Relaxed structures from a DFT study of an interstitial O2 molecule in amorphous InGaZnO4 of low density (5.24 g/cm³)

They can include metastable forms and reference structures, such as a clean host or a free molecule. Learned potentials proposed many of the starting structures, and made any amorphous part.

A periodic cell (Ga24In24O98Zn24, net moment 2 μB), relaxed in r2SCAN:
170
Lattice="13.4954 0 0 0 13.4954 0 0 0 13.4954" pbc="T T T"
O 9.976 9.563 0.036
Zn 11.752 1.707 0.091
O 9.778 1.569 0.17
O 9.4 5.16 0.222
O 4.69 11.088 0.159
O 4.512 0.968 0.344
Ga 6.015 7.756 0.288
In 8.923 13.184 0.302
O 1.977 12.586 0.419
O 13.003 0.231 0.649
O 12.807 10.378 0.598
Ga 0.736 5.948 0.709
O 2.525 6.308 0.688
O 2.01 9.569 0.689
Zn 8.51 2.826 0.812
O 6.068 5.951 0.75
O 0.621 4.118 0.972
Ga 11.075 10.531 1.08
O 10.62 12.285 1.069
Zn 2.166 2.938 1.204
Zn 8.911 8.342 1.194
Zn 3.043 11.085 1.223
In 5.815 12.496 1.15
O 4.646 8.041 1.525
Zn 0.387 9.11 1.552
O 3.766 3.721 1.732
In 4.223 5.737 1.813
Zn 1.083 0.036 1.898
O 13.405 7.12 1.853
O 7.825 12.446 1.889
O 11.856 2.09 2.111
O 10.238 7.522 2.312
Zn 13.108 3.502 2.436
In 11.673 13.476 2.38
In 4.475 1.895 2.456
O 2.113 1.491 2.65
Zn 11.655 6.366 2.628
O 8.806 3.153 2.659
O 8.477 9.374 2.929
O 6.064 10.813 2.884
O 5.058 13.476 2.859
O 11.481 4.501 2.978
Zn 4.847 9.261 2.988
O 11.233 10.232 2.956
O 6.034 3.108 3.113
Ga 7.894 11.087 3.135
O 3.394 10.769 3.246
O 13.327 12.541 3.216
Ga 10.479 2.692 3.266
O 10.155 0.778 3.538
O 0.431 9.537 3.517
Ga 10.116 8.861 3.565
O 4.415 5.847 3.823
Ga 12.764 10.898 3.849
Zn 0.552 7.484 3.875
Ga 7.588 2.796 3.989
In 4.873 11.964 4.231
O 0.358 3.544 4.256
O 2.306 7.838 4.329
Zn 2.201 9.787 4.442
O 12.509 6.564 4.53
O 8.965 11.77 4.492
In 1.835 2.232 4.601
Ga 8.959 0.098 4.74
O 3.885 2.552 4.744
In 5.183 4.229 4.769
O 5.056 8.647 4.89
In 12.116 4.433 5.03
O 7.664 1.319 5.081
O 10.503 3.093 5.091
O 10.365 8.428 5.305
O 7.185 3.986 5.409
In 3.809 7.036 5.447
O 12.268 11.092 5.606
O 6.385 11.176 5.611
Zn 10.436 11.606 5.899
Ga 6.248 9.393 6.012
O 4.354 12.954 6.015
Zn 4.23 1.387 6.249
O 2.078 1.032 6.29
O 2.134 10.633 6.27
In 11.912 7.312 6.397
O 9.903 13.468 6.387
O 4.653 5.386 6.499
Zn 10.476 1.866 6.612
O 7.603 8.379 6.753
Ga 9.357 8.836 6.785
Zn 2.527 12.556 6.808
O 12.041 5.258 6.946
O 0.025 8.477 6.912
O 12.275 2.267 7.112
In 7.317 2.937 7.152
In 0.106 10.638 7.177
O 3.012 7.769 7.291
O 9.651 10.546 7.346
In 5.73 11.963 7.435
O 5.425 2.058 7.592
In 0.565 1.32 7.72
O 1.025 3.466 7.808
O 5.531 9.72 7.771
Ga 12.732 3.886 7.933
O 10.534 7.886 7.866
In 3.435 9.762 7.856
O 0.834 12.623 7.886
O 8.945 2.038 8.02
Ga 1.326 7.791 8.007
Zn 8.815 13.477 8.051
Ga 5.115 5.31 8.261
O 3.771 11.853 8.386
Zn 6.812 8.063 8.546
O 6.969 13.125 8.515
O 6.823 4.544 8.556
O 12.367 10.913 8.84
Zn 1.883 4.64 9.009
O 0.836 6.357 9.016
O 1.622 9.433 8.952
Ga 10.549 10.805 8.955
O 5.405 6.934 9.136
O 3.801 4.512 9.256
O 9.976 12.509 9.284
In 5.656 1.177 9.441
O 8.383 7.171 9.495
O 13.365 1.065 9.659
O 12.193 3.821 9.683
Ga 10.125 7.81 9.659
Ga 7.811 5.429 9.897
In 0.099 12.451 9.917
Zn 8.895 2.398 10.053
O 9.914 9.559 10.234
Ga 3.652 12.125 10.234
O 9.205 4.309 10.261
Zn 10.901 5.031 10.349
Ga 12.166 2.133 10.508
O 11.473 6.837 10.497
O 10.47 1.438 10.675
O 7.244 1.611 10.686
O 5.183 13.028 10.708
Ga 1.839 9.701 10.809
O 3.594 10.349 10.803
O 2.266 13.177 10.776
In 0.108 6.774 10.903
Ga 3.609 3.808 10.995
O 1.777 4.119 10.952
Zn 5.163 6.623 11.002
Ga 10.452 13.1 10.953
O 4.381 2.13 11.054
O 6.882 10.531 11.213
Zn 7.055 12.471 11.2
O 0.668 10.965 11.3
O 6.961 5.801 11.472
O 12.153 12.725 11.491
O 1.634 8.051 11.592
O 9.103 12.214 11.89
In 8.693 9.988 11.989
Zn 5.186 10.15 12.028
O 4.511 4.988 12.068
O 12.544 2.769 12.198
O 4.867 8.097 12.281
In 5.973 1.624 12.43
Ga 0.66 3.655 12.382
O 0.027 5.571 12.522
In 2.874 0.57 12.553
Ga 6.223 4.809 12.82
O 1.827 2.281 12.953
In 0.018 11.993 13.025
O 6.939 13.372 13.025
O 6.932 3.225 13.341
O 10.519 5.279 13.277
In 3.029 8.096 13.314
O 7.564 8.539 13.393

A periodic cell (Ga24In24O98Zn24, net moment 2 μB), relaxed in HSE06:
170
Lattice="13.4954 0 0 0 13.4954 0 0 0 13.4954" pbc="T T T"
O 9.968 9.566 0.044
Zn 11.749 1.718 0.086
O 9.77 1.562 0.18
O 9.419 5.25 0.197
O 4.699 11.113 0.174
O 4.509 0.98 0.321
Ga 6.015 7.739 0.291
In 8.93 13.182 0.306
O 1.949 12.572 0.441
O 12.985 0.224 0.645
O 12.794 10.38 0.575
Ga 0.752 5.934 0.705
O 6.049 5.933 0.742
O 2.537 6.305 0.705
O 2.03 9.55 0.706
Zn 8.5 2.825 0.812
O 0.625 4.113 0.977
Ga 11.072 10.531 1.085
O 10.611 12.28 1.094
Zn 2.17 2.936 1.211
Zn 8.906 8.342 1.203
Zn 3.047 11.077 1.226
In 5.831 12.499 1.156
O 4.663 8.032 1.533
Zn 0.383 9.122 1.536
O 3.776 3.712 1.727
In 4.228 5.723 1.821
O 13.414 7.112 1.837
Zn 1.062 0.033 1.914
O 7.831 12.432 1.876
O 11.85 2.096 2.105
O 10.225 7.505 2.327
In 4.485 1.899 2.446
Zn 13.112 3.495 2.445
In 11.663 13.489 2.374
Zn 11.661 6.371 2.626
O 2.104 1.491 2.663
O 8.806 3.157 2.66
O 5.048 13.48 2.839
O 8.482 9.378 2.933
O 6.071 10.827 2.889
O 11.492 4.505 2.978
Zn 4.868 9.261 2.995
O 11.236 10.206 2.951
O 6.025 3.107 3.124
Ga 7.898 11.087 3.133
O 13.294 12.541 3.215
Ga 10.481 2.702 3.266
O 3.409 10.77 3.264
O 10.168 0.788 3.542
O 0.43 9.55 3.504
Ga 10.11 8.845 3.57
O 4.374 5.822 3.825
Zn 0.554 7.491 3.85
Ga 12.752 10.895 3.844
Ga 7.584 2.8 3.986
In 4.875 11.978 4.22
O 0.362 3.532 4.268
O 2.294 7.842 4.357
Zn 2.196 9.79 4.439
O 12.518 6.571 4.538
O 8.96 11.777 4.486
In 1.845 2.234 4.606
Ga 8.963 0.103 4.725
O 3.881 2.564 4.761
In 5.176 4.231 4.772
O 5.081 8.608 4.883
O 7.663 1.31 5.041
In 12.13 4.444 5.015
O 10.53 3.105 5.084
O 10.362 8.412 5.308
O 7.171 3.976 5.411
In 3.803 7.036 5.443
O 12.263 11.089 5.599
O 6.353 11.168 5.603
Zn 10.426 11.61 5.902
Ga 6.232 9.391 6.014
O 4.335 12.954 6
O 2.058 1.04 6.291
Zn 4.236 1.39 6.258
O 2.102 10.635 6.279
In 11.916 7.305 6.4
O 9.898 13.473 6.374
O 4.668 5.408 6.49
Zn 10.474 1.871 6.6
O 7.6 8.406 6.769
Ga 9.362 8.818 6.787
Zn 2.508 12.559 6.805
O 12.062 5.25 6.929
O 13.492 8.48 6.965
O 12.272 2.244 7.128
In 7.307 2.971 7.167
In 0.082 10.644 7.172
O 2.991 7.781 7.279
O 9.679 10.521 7.346
In 5.696 11.957 7.415
O 5.437 2.07 7.598
In 0.56 1.318 7.724
O 5.491 9.734 7.749
O 1.011 3.457 7.821
In 3.409 9.769 7.842
Ga 12.722 3.868 7.921
O 10.524 7.85 7.863
O 0.814 12.624 7.888
O 8.928 2.051 8.004
Ga 1.324 7.798 8.028
Zn 8.804 13.481 8.032
Ga 5.111 5.331 8.254
O 3.755 11.852 8.385
O 6.948 13.134 8.431
Zn 6.826 8.048 8.547
O 6.822 4.57 8.553
O 12.358 10.922 8.836
Zn 1.864 4.637 9.025
O 1.643 9.427 8.977
Ga 10.542 10.805 8.961
O 0.847 6.377 9.059
O 5.407 6.944 9.138
O 3.793 4.537 9.235
O 9.945 12.497 9.29
In 5.699 1.163 9.424
O 8.395 7.167 9.507
O 13.37 1.051 9.659
O 12.175 3.803 9.665
Ga 10.133 7.808 9.659
Ga 7.814 5.432 9.903
In 0.082 12.445 9.908
Zn 8.908 2.397 10.049
O 9.918 9.553 10.239
Ga 3.667 12.138 10.235
O 9.205 4.312 10.259
Zn 10.909 5.026 10.342
Ga 12.176 2.125 10.501
O 11.478 6.838 10.506
O 10.484 1.429 10.671
O 7.279 1.555 10.681
O 5.218 13.017 10.67
Ga 1.849 9.721 10.826
O 3.594 10.375 10.833
O 2.306 13.193 10.807
O 1.805 4.058 10.945
In 0.102 6.809 10.925
Ga 10.443 13.096 10.948
O 4.462 2.157 11.001
Ga 3.641 3.8 10.955
Zn 5.165 6.628 11.005
Zn 7.062 12.47 11.237
O 6.898 10.532 11.255
O 0.684 10.999 11.298
O 6.957 5.795 11.471
O 12.142 12.709 11.478
O 1.61 8.084 11.623
O 9.114 12.211 11.91
O 4.514 4.982 12.043
In 8.702 9.98 11.997
Zn 5.185 10.153 12.045
O 12.56 2.765 12.186
O 4.856 8.095 12.296
In 5.976 1.618 12.408
Ga 0.684 3.632 12.372
O 0.078 5.563 12.506
In 2.852 0.54 12.601
Ga 6.211 4.799 12.809
O 1.822 2.255 12.973
In 13.492 11.999 13.019
O 6.943 13.389 13.046
O 6.934 3.218 13.312
O 10.525 5.369 13.265
In 3.033 8.083 13.33
O 7.565 8.51 13.391

A periodic cell (Ga24In24O98Zn24, charge -1, net moment 1 μB), relaxed in r2SCAN:
170
Lattice="13.4954 0 0 0 13.4954 0 0 0 13.4954" pbc="T T T"
O 8.917 5.863 0.033
O 7.59 8.597 0.006
Zn 11.805 1.743 0.126
O 4.623 11.119 0.129
O 9.851 1.598 0.216
O 4.481 1.024 0.318
Ga 6.018 7.81 0.293
O 9.797 4.934 0.396
O 1.914 12.553 0.442
In 8.953 13.256 0.381
O 12.99 0.227 0.682
Zn 8.777 3.152 0.654
Ga 0.709 5.939 0.709
O 6.057 5.995 0.728
O 2.498 6.305 0.673
Zn 9.188 7.763 0.716
O 1.977 9.531 0.701
O 12.75 10.371 0.705
O 0.635 4.107 0.972
O 10.651 12.248 1.047
Ga 10.987 10.464 1.128
In 5.873 12.383 1.143
Zn 2.141 2.859 1.219
Zn 2.992 11.069 1.202
O 4.594 8.053 1.473
Zn 0.364 9.075 1.573
In 4.215 5.692 1.749
O 7.922 12.041 1.713
O 3.718 3.683 1.759
O 13.347 7.098 1.854
Zn 1.033 13.478 1.946
O 11.905 2.1 2.166
In 4.518 1.868 2.422
O 10.066 7.505 2.405
In 11.631 13.486 2.383
Zn 13.138 3.532 2.466
O 8.831 3.227 2.625
O 2.111 1.413 2.674
Zn 11.581 6.397 2.678
O 5.995 10.795 2.837
O 5.196 13.468 2.833
Zn 4.704 9.253 2.944
O 11.513 4.52 3.019
O 10.988 10.167 3.011
O 6.025 3.148 3.073
O 3.316 10.789 3.239
O 13.218 12.464 3.233
Ga 10.483 2.744 3.252
Ga 7.803 11.11 3.281
O 10.074 0.829 3.46
O 0.32 9.514 3.542
Ga 9.882 8.785 3.677
O 4.309 5.824 3.775
Ga 7.602 2.917 3.931
Zn 0.572 7.473 3.892
O 8.118 9.348 3.883
Ga 12.596 10.831 3.857
In 4.824 11.956 4.202
O 0.41 3.543 4.282
O 2.327 7.917 4.294
Zn 2.094 9.849 4.465
O 8.932 11.921 4.5
In 1.877 2.207 4.608
O 12.543 6.55 4.551
O 3.929 2.494 4.733
In 5.139 4.239 4.732
O 5.19 8.574 4.743
Ga 8.972 0.234 4.783
O 7.69 1.475 5.107
O 10.539 3.085 5.098
In 12.16 4.417 5.062
Ga 6.765 9.28 5.298
O 7.159 4.085 5.362
In 3.85 7.095 5.401
O 10.386 8.338 5.366
O 6.389 11.09 5.489
O 12.18 11.06 5.63
Zn 10.362 11.641 5.931
O 4.382 12.91 5.994
Zn 4.302 1.338 6.248
O 2.101 1.038 6.323
O 2.103 10.663 6.283
O 9.921 0.031 6.408
In 11.951 7.312 6.427
O 4.627 5.412 6.453
Zn 10.482 1.928 6.674
O 7.637 8.402 6.669
Zn 2.54 12.567 6.841
O 0.054 8.502 6.904
Ga 9.398 8.805 6.854
O 12.047 5.265 6.97
In 7.315 2.952 7.067
O 12.289 2.306 7.151
In 0.079 10.666 7.186
O 3.02 7.803 7.252
O 9.623 10.55 7.375
In 5.796 11.789 7.374
O 5.432 2.102 7.588
In 0.583 1.348 7.748
O 1.028 3.492 7.868
O 10.642 7.967 7.944
In 3.477 9.773 7.887
O 0.812 12.648 7.905
O 8.923 2.073 8.021
Ga 12.739 3.919 7.989
Ga 1.351 7.82 8.008
O 5.534 9.776 7.967
Zn 8.8 0.013 8.068
Ga 5.121 5.336 8.209
O 6.932 13.148 8.338
Zn 6.676 8.213 8.392
O 3.766 11.901 8.362
O 6.823 4.561 8.493
O 12.343 10.949 8.856
O 0.833 6.393 9.028
O 1.632 9.455 8.957
Ga 10.522 10.823 8.989
Zn 1.895 4.677 9.056
O 5.417 6.952 9.078
O 3.812 4.572 9.236
O 9.931 12.527 9.321
In 5.706 1.136 9.404
O 8.381 7.232 9.356
O 13.364 1.092 9.681
O 12.175 3.868 9.73
Ga 10.099 7.848 9.702
Ga 7.803 5.512 9.792
In 0.098 12.475 9.943
Zn 8.864 2.412 10.058
O 9.15 4.33 10.217
Ga 3.669 12.153 10.204
O 9.889 9.598 10.29
Zn 10.843 5.042 10.418
Ga 12.164 2.162 10.529
O 11.426 6.849 10.566
O 7.33 1.377 10.706
O 10.467 1.473 10.67
O 5.192 13.038 10.713
Ga 1.823 9.73 10.814
O 3.571 10.382 10.8
O 2.271 13.182 10.782
In 0.067 6.804 10.91
O 4.536 2.215 10.987
Ga 3.709 3.861 10.974
O 1.857 4.112 10.986
Zn 5.182 6.689 10.955
Ga 10.434 13.14 10.981
O 6.895 10.673 11.342
O 0.632 10.972 11.333
Zn 7.108 12.62 11.283
O 6.986 5.929 11.378
O 12.139 12.749 11.505
O 1.612 8.073 11.586
Zn 5.168 10.19 11.995
O 9.125 12.266 11.973
O 4.599 5.037 12.054
In 8.68 10.051 12.087
O 12.571 2.785 12.211
O 4.877 8.145 12.261
Ga 0.702 3.65 12.382
In 6.002 1.698 12.46
O 0.04 5.565 12.506
In 2.848 0.507 12.597
Ga 6.373 4.915 12.767
O 1.795 2.223 12.967
In 13.42 11.965 13.066
O 7.061 3.305 13.229
O 6.958 13.475 13.161
In 3.026 8.087 13.291
O 10.066 9.401 13.483

A periodic cell (Ga24In24O98Zn24, charge -1, net moment 1 μB), relaxed in HSE06:
170
Lattice="13.4954 0 0 0 13.4954 0 0 0 13.4954" pbc="T T T"
O 8.951 5.853 0.027
O 7.59 8.576 0.002
Zn 11.791 1.757 0.119
O 4.638 11.137 0.149
O 9.833 1.585 0.22
O 4.48 1.047 0.296
Ga 6.021 7.792 0.288
O 9.795 4.924 0.385
In 8.946 13.249 0.37
O 1.896 12.556 0.454
O 12.966 0.221 0.674
Zn 8.755 3.141 0.663
Ga 0.723 5.931 0.707
O 6.035 5.977 0.711
O 2.509 6.309 0.691
Zn 9.191 7.762 0.722
O 1.997 9.521 0.713
O 12.742 10.381 0.677
O 0.629 4.112 0.986
Ga 10.988 10.471 1.126
O 10.622 12.245 1.077
Zn 2.139 2.878 1.232
Zn 2.995 11.073 1.199
In 5.88 12.395 1.154
O 4.612 8.05 1.474
Zn 0.361 9.093 1.553
O 3.727 3.686 1.761
In 4.22 5.69 1.76
O 13.356 7.099 1.838
O 7.909 12.108 1.752
Zn 1.011 13.488 1.951
O 11.889 2.108 2.155
In 11.617 0.004 2.373
In 4.522 1.875 2.397
O 10.063 7.505 2.416
Zn 13.133 3.525 2.477
O 8.828 3.216 2.637
O 2.091 1.428 2.683
Zn 11.587 6.402 2.68
O 6.008 10.813 2.846
O 5.148 13.469 2.814
Zn 4.727 9.259 2.943
O 11.516 4.526 3.027
O 10.997 10.155 3.006
O 6.012 3.131 3.092
O 13.189 12.473 3.224
Ga 10.484 2.751 3.264
O 3.334 10.787 3.252
Ga 7.808 11.126 3.289
O 10.108 0.837 3.495
O 0.324 9.53 3.526
Ga 9.883 8.784 3.683
O 4.306 5.818 3.775
Ga 7.594 2.91 3.936
Zn 0.571 7.484 3.866
O 8.127 9.364 3.885
Ga 12.594 10.836 3.851
In 4.825 11.965 4.197
O 0.404 3.529 4.297
O 2.32 7.913 4.316
Zn 2.098 9.848 4.46
O 8.93 11.928 4.51
In 1.878 2.209 4.614
O 12.552 6.559 4.558
In 5.13 4.241 4.734
O 5.209 8.554 4.734
Ga 8.978 0.237 4.784
O 3.913 2.518 4.759
O 7.696 1.469 5.095
O 10.557 3.104 5.103
In 12.169 4.431 5.053
Ga 6.766 9.286 5.292
O 7.142 4.073 5.364
In 3.853 7.1 5.395
O 10.388 8.327 5.368
O 6.367 11.087 5.49
O 12.187 11.064 5.622
Zn 10.366 11.646 5.94
O 4.374 12.91 5.986
Zn 4.31 1.34 6.246
O 2.073 1.035 6.317
O 2.08 10.663 6.29
O 9.918 0.033 6.411
O 4.635 5.432 6.443
In 11.957 7.307 6.429
Zn 10.48 1.93 6.666
O 7.637 8.425 6.673
Zn 2.526 12.569 6.84
Ga 9.403 8.788 6.856
O 12.078 5.261 6.957
O 0.032 8.504 6.952
In 7.31 2.974 7.077
O 12.283 2.282 7.173
O 3.009 7.821 7.237
In 0.064 10.671 7.178
O 9.657 10.524 7.377
In 5.773 11.79 7.365
O 5.456 2.087 7.589
In 0.574 1.34 7.749
O 1.016 3.477 7.873
O 10.629 7.923 7.936
In 3.457 9.785 7.872
O 0.795 12.645 7.908
O 8.908 2.079 8.011
Ga 12.731 3.901 7.98
Ga 1.356 7.825 8.022
O 5.503 9.79 7.957
Zn 8.792 0.011 8.062
Ga 5.122 5.349 8.199
O 6.926 13.13 8.312
Zn 6.655 8.23 8.381
O 3.752 11.902 8.363
O 6.827 4.583 8.478
O 12.344 10.948 8.852
O 1.659 9.445 8.979
Ga 10.526 10.817 8.995
Zn 1.888 4.666 9.055
O 0.859 6.407 9.06
O 5.421 6.955 9.077
O 3.813 4.575 9.211
O 9.92 12.512 9.324
In 5.739 1.125 9.394
O 8.39 7.233 9.376
O 13.365 1.077 9.68
O 12.159 3.85 9.715
Ga 10.109 7.839 9.701
Ga 7.805 5.516 9.791
In 0.081 12.468 9.933
Zn 8.878 2.417 10.051
O 9.154 4.339 10.207
Ga 3.675 12.167 10.205
O 9.904 9.586 10.292
Zn 10.853 5.038 10.424
Ga 12.17 2.153 10.521
O 11.443 6.85 10.57
O 7.346 1.372 10.696
O 10.477 1.462 10.669
O 5.217 13.031 10.681
Ga 1.832 9.746 10.828
O 3.569 10.409 10.83
O 2.301 13.201 10.809
Ga 3.726 3.845 10.936
In 0.075 6.825 10.923
O 4.59 2.227 10.951
O 1.876 4.058 10.968
Zn 5.182 6.688 10.954
Ga 10.428 13.133 10.976
O 0.65 11.003 11.328
Zn 7.103 12.597 11.289
O 6.973 5.904 11.372
O 6.907 10.651 11.36
O 12.13 12.73 11.492
O 1.592 8.101 11.615
O 4.588 5.027 12.028
Zn 5.168 10.194 12.013
O 9.131 12.255 11.979
In 8.689 10.037 12.081
O 12.584 2.781 12.198
O 4.867 8.14 12.272
In 6.008 1.684 12.437
Ga 0.719 3.635 12.368
O 0.094 5.559 12.491
In 2.829 0.505 12.627
Ga 6.342 4.894 12.753
O 1.79 2.219 12.989
In 13.412 11.977 13.055
O 7.041 3.293 13.222
O 6.951 13.467 13.157
In 3.032 8.08 13.307
O 10.054 9.415 13.491

A periodic cell (Ga24In24O98Zn24, charge -2), relaxed in r2SCAN:
170
Lattice="13.4954 0 0 0 13.4954 0 0 0 13.4954" pbc="T T T"
O 10.061 9.393 0.023
O 4.617 11.255 0.124
Zn 11.945 1.684 0.214
O 10.01 1.509 0.302
Ga 6.006 7.853 0.27
O 4.501 1.087 0.373
O 2.107 9.283 0.511
O 1.926 12.46 0.515
In 8.988 13.239 0.455
Zn 9.089 3.154 0.619
O 6.103 6.005 0.595
Zn 9.234 7.678 0.658
O 13.042 0.167 0.777
Ga 0.68 5.894 0.814
O 12.804 10.325 0.757
O 0.601 4.063 1.044
O 2.437 6.324 0.965
Zn 3.002 10.863 1.109
O 10.672 12.184 1.137
Ga 11.028 10.398 1.171
In 5.865 12.472 1.17
Zn 2.156 2.883 1.27
O 4.7 7.973 1.548
Zn 0.517 9.026 1.517
O 7.902 11.997 1.706
O 3.731 3.71 1.811
In 4.303 5.72 1.759
O 13.292 7.084 1.908
Zn 1.083 13.394 2.038
O 11.976 2.048 2.289
O 10.007 7.448 2.423
In 4.515 1.884 2.485
In 11.647 13.442 2.454
O 8.91 3.248 2.619
Zn 13.163 3.518 2.576
O 2.117 1.4 2.731
Zn 11.559 6.387 2.757
O 5.975 10.797 2.872
O 5.19 13.481 2.898
Zn 4.715 9.213 2.968
O 6.048 3.165 3.074
O 11.523 4.502 3.089
O 11 10.08 3.053
O 3.299 10.722 3.233
Ga 10.52 2.703 3.314
Ga 7.783 11.096 3.291
O 13.232 12.42 3.311
O 10.06 0.796 3.49
O 0.359 9.493 3.506
Ga 9.84 8.734 3.709
O 4.403 5.872 3.793
Ga 7.641 2.942 3.902
Zn 0.537 7.467 3.898
O 8.088 9.34 3.926
Ga 12.606 10.765 3.887
In 4.772 11.93 4.219
O 0.411 3.547 4.394
O 2.28 7.888 4.391
Zn 2.091 9.829 4.511
O 8.912 11.905 4.513
O 12.52 6.546 4.625
In 1.885 2.208 4.657
In 5.159 4.256 4.741
Ga 8.945 0.218 4.813
O 3.943 2.503 4.769
O 5.148 8.62 4.822
O 7.69 1.498 5.092
O 10.567 3.03 5.155
In 12.148 4.416 5.154
O 7.184 4.095 5.349
In 3.836 7.097 5.444
O 10.331 8.299 5.415
Ga 6.733 9.323 5.353
O 6.35 11.132 5.544
O 12.157 11.015 5.655
Zn 10.345 11.627 5.962
O 4.306 12.922 6.001
Zn 4.269 1.342 6.303
O 2.061 10.696 6.316
O 2.052 1.105 6.418
O 9.85 0.003 6.46
O 4.581 5.4 6.464
In 11.909 7.308 6.503
Zn 10.398 1.908 6.749
O 7.602 8.438 6.723
Ga 9.371 8.799 6.916
Zn 2.468 12.612 6.892
O 11.914 5.27 7.036
O 0.002 8.517 6.963
In 7.27 2.95 7.057
O 2.988 7.83 7.308
In 0.043 10.679 7.251
O 12.116 2.329 7.408
O 9.614 10.545 7.417
In 5.731 11.854 7.421
O 5.382 2.128 7.638
In 0.489 1.429 7.821
O 0.83 3.564 7.913
In 3.434 9.812 7.93
O 0.741 12.703 7.95
O 10.58 7.942 8.029
O 5.49 9.838 8.028
O 8.832 2.051 8.061
Ga 1.313 7.836 8.062
Zn 8.722 13.49 8.14
Ga 12.535 3.991 8.188
Ga 5.073 5.361 8.223
O 6.784 4.582 8.413
Zn 6.634 8.258 8.428
O 3.706 11.965 8.407
O 6.839 13.205 8.43
O 12.297 10.983 8.91
O 0.736 6.388 9.023
O 1.58 9.505 8.97
Zn 1.828 4.671 9.056
O 5.401 6.979 9.069
Ga 10.479 10.814 9.054
O 3.742 4.62 9.232
O 9.875 12.519 9.388
In 5.643 1.294 9.521
O 8.289 7.229 9.484
O 13.327 1.148 9.773
Ga 7.742 5.465 9.762
Ga 10.036 7.78 9.797
O 12.027 3.991 9.951
In 0.057 12.527 10.003
Zn 8.826 2.439 10.089
O 9.09 4.336 10.243
Ga 3.597 12.222 10.247
O 9.83 9.574 10.331
Ga 12.104 2.225 10.592
O 10.421 1.489 10.712
O 7.303 1.378 10.79
O 11.293 6.798 10.753
Ga 1.768 9.74 10.846
O 3.511 10.435 10.81
O 5.04 13.223 10.818
O 1.768 3.976 10.939
In 13.411 6.723 10.907
O 2.192 13.215 10.878
Zn 5.13 6.772 10.955
Ga 10.409 13.162 11.036
O 4.701 2.653 11.135
Ga 3.634 4.182 11.069
Zn 10.655 4.938 11.193
O 6.662 5.571 11.257
O 6.859 10.831 11.446
O 0.581 10.984 11.361
Zn 7.054 12.77 11.378
O 1.479 8.038 11.472
O 12.112 12.776 11.579
O 3.805 5.788 11.965
Zn 5.116 10.262 12.02
In 8.649 10.084 12.124
O 9.129 12.285 12.052
O 12.546 2.793 12.296
O 4.909 8.286 12.268
Ga 0.702 3.615 12.408
In 6.05 1.908 12.59
O 0.122 5.55 12.561
In 2.853 0.461 12.714
Ga 7.209 5.126 12.926
O 1.775 2.186 13.05
In 2.975 7.659 12.979
O 9.994 4.768 13.147
In 13.413 11.943 13.111
O 8.973 5.866 13.203
O 6.993 0.136 13.267
O 7.319 3.364 13.331
O 7.639 8.484 13.373
